Relaxed structures: Pm-3m YbHg(100) on I-42m NiSi3P4(100)

4 cells of YbHg(100) on 1 of NiSi3P4(100), with [011] along [010]; the film is strained by +0.5% and +0.2% in the plane and −0.3% along its normal. The learned potential PET-MAD placed the film on the substrate, for up to three pairs of terminations. DFT then relaxed up to 6 Å on each side of the interface, with the rest of the substrate held and the rest of the film rigid, and the same atoms of each slab alone.

The interface (16 Hg, 9 Ni, 36 P, 27 Si and 16 Yb atoms), relaxed in r2SCAN+rVV10:
104
Lattice="5.1548 0 0 0 10.3379 0 0 0 50.4" pbc="T T F"
P 4.309 2.112 6.525
P 0.665 3.817 6.503
Si 2.992 7.216 7.457
Si 2.526 2.878 7.682
Si 4.815 5.405 7.88
Ni 4.633 0.559 8.018
P 1.307 1.265 8.82
P 3.951 8.951 8.795
P 1.39 6.361 9.007
P 3.64 4.067 9.281
Si 2.655 10.29 10.113
Si 5.049 2.52 10.156
Si 0.144 7.797 10.21
Ni 2.431 5.259 10.571
P 1.215 3.823 11.53
P 3.898 6.489 11.508
P 3.894 1.187 11.561
P 1.304 9.158 11.573
Ni 0 0 12.82
Si 2.577 2.584 12.82
Si 0 5.169 12.82
Si 2.577 7.753 12.82
P 1.245 1.228 14.065
P 3.91 9.11 14.065
P 3.823 3.942 14.152
P 1.332 6.396 14.152
Si 2.577 0 15.397
Si 0 2.584 15.397
Ni 2.577 5.169 15.397
Si 0 7.753 15.397
P 1.332 3.942 16.642
P 3.823 6.396 16.642
P 3.91 1.228 16.729
P 1.245 9.11 16.729
Ni 0 0 17.975
Si 2.577 2.584 17.975
Si 0 5.169 17.975
Si 2.577 7.753 17.975
P 1.245 1.228 19.22
P 3.91 9.11 19.22
P 3.823 3.942 19.307
P 1.332 6.396 19.307
Si 2.577 0 20.552
Si 0 2.584 20.552
Ni 2.577 5.169 20.552
Si 0 7.753 20.552
P 1.332 3.942 21.797
P 3.823 6.396 21.797
P 3.91 1.228 21.884
P 1.245 9.11 21.884
Ni 0 0 23.129
Si 2.577 2.584 23.129
Si 0 5.169 23.129
Si 2.577 7.753 23.129
P 1.246 1.222 24.365
P 3.941 9.077 24.403
P 3.783 3.969 24.478
P 1.353 6.392 24.46
Si 5.115 2.579 25.662
Si 2.542 10.288 25.696
Ni 2.591 5.221 25.766
Si 0.063 7.706 25.774
P 1.239 3.981 26.886
P 3.88 1.188 26.994
P 3.829 6.477 27.065
P 1.377 9.002 27.127
Si 2.367 2.467 28.099
Ni 4.939 10.061 28.187
Si 0.032 5.199 28.394
Si 3.362 8.396 28.374
P 1.183 1.064 29.441
P 3.619 3.751 29.462
Yb 1.077 8.714 30.285
Yb 3.753 0.99 30.48
Yb 3.514 6.312 30.578
Yb 1.026 3.659 30.675
Hg 1.106 1.028 32.52
Hg 0.988 6.258 32.452
Hg 3.649 8.843 32.457
Hg 3.613 3.629 32.604
Yb 3.655 1.039 34.331
Yb 3.603 6.243 34.324
Yb 1.058 8.8 34.297
Yb 1.042 3.656 34.359
Hg 1.052 1.062 36.207
Hg 3.629 3.646 36.207
Hg 1.052 6.231 36.207
Hg 3.629 8.815 36.207
Yb 3.629 1.062 38.019
Yb 1.052 3.646 38.019
Yb 3.629 6.231 38.019
Yb 1.052 8.815 38.019
Hg 1.054 1.064 39.917
Hg 3.631 3.649 39.917
Hg 1.054 6.233 39.917
Hg 3.631 8.818 39.917
Yb 3.63 1.059 41.802
Yb 1.053 3.643 41.802
Yb 3.63 6.228 41.802
Yb 1.053 8.812 41.802
Hg 1.052 1.055 43.675
Hg 3.629 3.64 43.675
Hg 1.052 6.224 43.675
Hg 3.629 8.809 43.675

The strained slab of Pm-3m YbHg(100) alone (16 Hg and 16 Yb atoms), relaxed in r2SCAN+rVV10:
32
Lattice="5.1548 0 0 0 10.3379 0 0 0 26.88" pbc="T T F"
Yb 3.611 1.067 7.06
Yb 1.034 3.651 7.06
Yb 3.611 6.236 7.059
Yb 1.034 8.82 7.059
Hg 1.034 1.067 8.776
Hg 3.611 3.651 8.775
Hg 1.034 6.236 8.775
Hg 3.611 8.82 8.775
Yb 3.611 1.067 10.701
Yb 1.033 3.651 10.701
Yb 3.611 6.236 10.701
Yb 1.033 8.82 10.701
Hg 1.033 1.067 12.565
Hg 3.611 3.651 12.565
Hg 1.033 6.236 12.565
Hg 3.611 8.82 12.565
Yb 3.611 1.067 14.378
Yb 1.033 3.651 14.378
Yb 3.611 6.236 14.378
Yb 1.033 8.82 14.378
Hg 1.035 1.069 16.275
Hg 3.612 3.654 16.275
Hg 1.035 6.238 16.275
Hg 3.612 8.823 16.275
Yb 3.611 1.064 18.161
Yb 1.034 3.649 18.161
Yb 3.611 6.233 18.161
Yb 1.034 8.818 18.161
Hg 1.033 1.06 20.034
Hg 3.611 3.645 20.034
Hg 1.033 6.229 20.034
Hg 3.611 8.814 20.034

The interface (16 Hg, 9 Ni, 36 P, 27 Si and 16 Yb atoms), relaxed in r2SCAN+rVV10:
104
Lattice="5.1548 0 0 0 10.3379 0 0 0 51.2" pbc="T T F"
P 1.704 4.576 6.869
P 3.296 6.228 6.933
Si 2.792 2.784 7.926
Si 5.099 5.339 8.201
Si 2.261 7.88 8.272
Ni 0.871 9.695 8.602
P 1.3 1.422 9.161
P 4.037 9.041 9.261
P 3.863 3.975 9.534
P 1.308 6.384 9.682
Si 2.551 10.32 10.448
Si 5.148 2.533 10.659
Ni 2.603 5.135 10.849
Si 0.029 7.822 10.768
P 3.869 1.187 11.974
P 1.305 3.881 11.959
P 3.838 6.439 11.979
P 1.314 9.171 12.027
Ni 0 0 13.267
Si 2.577 2.584 13.267
Si 0 5.169 13.267
Si 2.577 7.753 13.267
P 1.245 1.228 14.512
P 3.91 9.11 14.512
P 3.823 3.942 14.599
P 1.332 6.396 14.599
Si 2.577 0 15.844
Si 0 2.584 15.844
Ni 2.577 5.169 15.844
Si 0 7.753 15.844
P 1.332 3.942 17.089
P 3.823 6.396 17.089
P 3.91 1.228 17.176
P 1.245 9.11 17.176
Ni 0 0 18.421
Si 2.577 2.584 18.421
Si 0 5.169 18.421
Si 2.577 7.753 18.421
P 1.245 1.228 19.667
P 3.91 9.11 19.667
P 3.823 3.942 19.754
P 1.332 6.396 19.754
Si 2.577 0 20.999
Si 0 2.584 20.999
Ni 2.577 5.169 20.999
Si 0 7.753 20.999
P 1.332 3.942 22.244
P 3.823 6.396 22.244
P 3.91 1.228 22.331
P 1.245 9.11 22.331
Ni 0 0 23.576
Si 2.577 2.584 23.576
Si 0 5.169 23.576
Si 2.577 7.753 23.576
P 1.295 1.185 24.847
P 3.904 9.123 24.841
P 3.818 3.92 24.888
P 1.295 6.457 24.91
Si 5.151 2.543 26.11
Ni 2.557 5.183 26.061
Si 5.148 7.817 26.217
Si 2.636 10.327 26.269
P 1.318 3.936 27.254
P 3.753 6.407 27.318
P 4.023 1.226 27.595
P 1.273 9.149 27.678
Si 2.169 2.255 28.54
Si 5.003 5.033 28.564
Ni 0.648 0.608 28.773
Si 2.683 7.75 28.824
P 3.687 3.713 29.87
P 1.087 6.326 29.932
Yb 3.664 1 30.765
Yb 1.003 8.938 30.937
Yb 1.124 3.593 31.02
Yb 3.63 6.275 31.159
Hg 1.068 1.071 32.853
Hg 3.609 8.88 32.888
Hg 3.668 3.656 33.029
Hg 1.055 6.214 33.06
Yb 3.643 1.061 34.741
Yb 1.077 3.63 34.795
Yb 3.64 6.275 34.816
Yb 1.053 8.848 34.756
Hg 1.064 1.078 36.653
Hg 3.641 3.662 36.653
Hg 1.064 6.247 36.653
Hg 3.641 8.831 36.653
Yb 3.641 1.078 38.466
Yb 1.064 3.662 38.466
Yb 3.641 6.247 38.466
Yb 1.064 8.831 38.466
Hg 1.065 1.08 40.363
Hg 3.643 3.665 40.363
Hg 1.065 6.249 40.363
Hg 3.643 8.834 40.363
Yb 3.642 1.075 42.249
Yb 1.065 3.66 42.249
Yb 3.642 6.244 42.249
Yb 1.065 8.829 42.249
Hg 1.064 1.071 44.121
Hg 3.641 3.656 44.121
Hg 1.064 6.24 44.121
Hg 3.641 8.825 44.121

The interface (16 Hg, 9 Ni, 36 P, 27 Si and 16 Yb atoms), relaxed in r2SCAN+rVV10:
104
Lattice="5.1548 0 0 0 10.3379 0 0 0 50.4" pbc="T T F"
P 0.665 3.817 6.639
P 4.309 2.112 6.66
Si 2.992 7.216 7.592
Si 2.526 2.878 7.817
Si 4.815 5.405 8.015
Ni 4.633 0.559 8.153
P 3.951 8.951 8.93
P 1.307 1.265 8.955
P 1.39 6.361 9.142
P 3.64 4.067 9.417
Si 2.655 10.29 10.248
Si 5.049 2.52 10.292
Si 0.144 7.797 10.346
Ni 2.431 5.259 10.706
P 3.898 6.489 11.644
P 3.894 1.187 11.697
P 1.215 3.823 11.665
P 1.304 9.158 11.708
Ni 0 0 12.955
Si 2.577 2.584 12.955
Si 0 5.169 12.955
Si 2.577 7.753 12.955
P 1.245 1.228 14.2
P 3.91 9.11 14.2
P 3.823 3.942 14.287
P 1.332 6.396 14.287
Si 2.577 0 15.533
Si 0 2.584 15.533
Ni 2.577 5.169 15.533
Si 0 7.753 15.533
P 1.332 3.942 16.778
P 3.823 6.396 16.778
P 3.91 1.228 16.865
P 1.245 9.11 16.865
Ni 0 0 18.11
Si 2.577 2.584 18.11
Si 0 5.169 18.11
Si 2.577 7.753 18.11
P 1.245 1.228 19.355
P 3.823 3.942 19.442
P 1.332 6.396 19.442
P 3.91 9.11 19.355
Si 2.577 0 20.688
Si 0 2.584 20.688
Ni 2.577 5.169 20.688
Si 0 7.753 20.688
P 1.332 3.942 21.933
P 3.823 6.396 21.933
P 3.91 1.228 22.02
P 1.245 9.11 22.02
Ni 0 0 23.265
Si 2.577 2.584 23.265
Si 0 5.169 23.265
Si 2.577 7.753 23.265
P 1.245 1.221 24.502
P 3.916 9.101 24.541
P 3.798 3.94 24.609
P 1.367 6.395 24.581
Si 5.124 2.554 25.826
Ni 2.595 5.197 25.859
Si 0.068 7.727 25.859
Si 2.524 10.311 25.867
P 1.239 3.976 27.018
P 3.875 6.442 27.092
P 3.872 1.184 27.199
P 1.291 9.041 27.286
Si 2.387 2.541 28.302
Si 3.238 8.231 28.415
Si 0.017 5.2 28.516
Ni 4.838 9.996 28.508
P 1.075 1.159 29.502
P 3.496 4.031 29.61
Hg 2.109 6.247 30.041
Hg 0.195 8.353 30.584
Hg 3.228 0.352 30.665
Hg 0.426 3.22 30.973
Yb 0.533 0.527 32.369
Yb 2.907 8.241 32.434
Yb 2.965 3.271 32.451
Yb 0.285 5.831 32.503
Hg 3.031 0.59 34.238
Hg 0.373 3.144 34.297
Hg 2.897 5.749 34.284
Hg 0.352 8.375 34.329
Yb 0.372 0.59 36.159
Yb 2.949 3.174 36.159
Yb 0.372 5.759 36.159
Yb 2.949 8.343 36.159
Hg 2.949 0.59 37.972
Hg 0.372 3.174 37.972
Hg 2.949 5.759 37.972
Hg 0.372 8.343 37.972
Yb 0.374 0.59 39.893
Yb 2.951 3.174 39.893
Yb 0.374 5.759 39.893
Yb 2.951 8.343 39.893
Hg 2.95 0.59 41.859
Hg 0.373 3.175 41.859
Hg 2.95 5.759 41.859
Hg 0.373 8.344 41.859
Yb 0.375 0.589 43.671
Yb 2.952 3.174 43.671
Yb 0.375 5.758 43.671
Yb 2.952 8.342 43.671

The strained slab of Pm-3m YbHg(100) alone (16 Hg and 16 Yb atoms), relaxed in r2SCAN+rVV10:
32
Lattice="5.1548 0 0 0 10.3379 0 0 0 26.88" pbc="T T F"
Hg 2.95 0.554 6.949
Hg 0.376 3.135 6.949
Hg 2.95 5.72 6.948
Hg 0.373 8.305 6.947
Yb 0.374 0.552 8.726
Yb 2.953 3.139 8.727
Yb 0.373 5.722 8.726
Yb 2.951 8.307 8.725
Hg 2.951 0.554 10.635
Hg 0.375 3.138 10.635
Hg 2.951 5.724 10.635
Hg 0.374 8.307 10.634
Yb 0.374 0.554 12.522
Yb 2.951 3.139 12.522
Yb 0.374 5.723 12.522
Yb 2.951 8.308 12.522
Hg 2.951 0.554 14.335
Hg 0.374 3.139 14.335
Hg 2.951 5.723 14.335
Hg 0.374 8.308 14.335
Yb 0.376 0.554 16.256
Yb 2.953 3.139 16.256
Yb 0.376 5.723 16.256
Yb 2.953 8.308 16.256
Hg 2.952 0.555 18.222
Hg 0.375 3.139 18.222
Hg 2.952 5.724 18.222
Hg 0.375 8.308 18.222
Yb 0.377 0.554 20.034
Yb 2.954 3.138 20.034
Yb 0.377 5.723 20.034
Yb 2.954 8.307 20.034
